Relaxed structures from a DFT study of a free-standing (110) film of 7 cation layers cut from monoclinic (P21/c) HfO2; bare

They can include metastable forms, forms that only their symmetry keeps from distorting, and reference structures, such as a clean host or a free molecule. Many lattices were held, and may come from another functional. Learned potentials proposed many of the starting structures, and made any amorphous part.

A film (14 Hf and 28 O atoms), relaxed in r2SCAN+rVV10:
42
Lattice="5.2489 0 0 -0.8223 7.2154 0 0 0 25.7" pbc="T T F"
O 3.258 2.116 6.983
O 0.509 1.997 7.052
O 2.085 6.406 7.129
Hf 4.595 3.681 7.364
O -0.58 5.75 7.368
Hf 4.463 0.38 7.497
O 1.025 4.012 8.442
Hf 1.948 2.192 8.61
Hf 1.101 6.028 8.788
O 3.634 3.508 9.024
O 0.662 0.49 9.094
O 3.314 0.577 9.207
O 2.316 5.597 10.512
O -0.313 5.491 10.603
O 1.906 2.67 10.674
Hf 4.575 0.042 10.833
Hf 3.637 3.867 11.03
O 4.523 2.04 11.326
O 1.087 0.335 11.965
Hf 1.089 5.731 12.328
Hf 1.051 2.302 12.487
O 2.898 6.839 12.629
O -0.188 4.071 12.723
O 2.437 4.032 12.772
O 2.339 1.867 14.123
O 4.955 1.762 14.209
O 1.023 6.221 14.314
Hf 3.773 3.572 14.368
Hf 3.638 0.101 14.584
O 3.646 5.497 15.043
O 0.338 3.86 15.503
Hf 1.097 2.013 15.936
O 3.045 3.007 16.204
Hf 0.223 5.721 16.303
O 2.405 0.281 16.367
O 5.052 0.359 16.388
O 1.09 2.653 17.819
O 1.632 5.394 17.829
Hf 2.884 7.055 17.849
O 4.128 5.336 17.901
Hf 2.846 3.48 18.056
O 3.525 1.631 18.717

A film (14 Hf and 28 O atoms), relaxed in r2SCAN+rVV10:
42
Lattice="5.2489 0 0 -0.8223 7.2154 0 0 0 25.9" pbc="T T F"
O 3.254 2.114 7.021
O 0.505 1.994 7.09
O 2.081 6.405 7.163
Hf 4.59 3.677 7.405
O -0.586 5.747 7.406
Hf 4.46 0.378 7.533
O 1.025 4.01 8.476
Hf 1.945 2.189 8.647
Hf 1.098 6.025 8.819
O 0.659 0.486 9.13
O 3.635 3.5 9.067
O 3.311 0.574 9.242
O 2.312 5.591 10.54
O -0.318 5.483 10.642
O 1.896 2.67 10.711
Hf 4.57 0.04 10.869
Hf 3.628 3.864 11.077
O 4.513 2.036 11.368
O 1.083 0.336 11.997
Hf 1.078 5.722 12.349
Hf 1.043 2.306 12.521
O 2.89 6.83 12.657
O 2.418 4.036 12.81
O -0.214 4.064 12.775
O 2.354 1.885 14.144
O 4.976 1.749 14.267
O 0.996 6.23 14.325
Hf 3.743 3.557 14.437
Hf 3.643 0.104 14.614
O 3.572 5.466 15.091
O 0.31 3.858 15.532
Hf 1.088 1.981 15.971
O 2.419 0.321 16.338
O 3.015 2.947 16.337
Hf 0.228 5.772 16.261
O 5.039 0.296 16.395
O 0.494 2.567 17.79
O 1.401 5.575 17.876
Hf 2.816 6.895 17.887
O 4.077 5.228 17.953
Hf 3.944 3.155 18.051
O 3.428 1.398 18.879
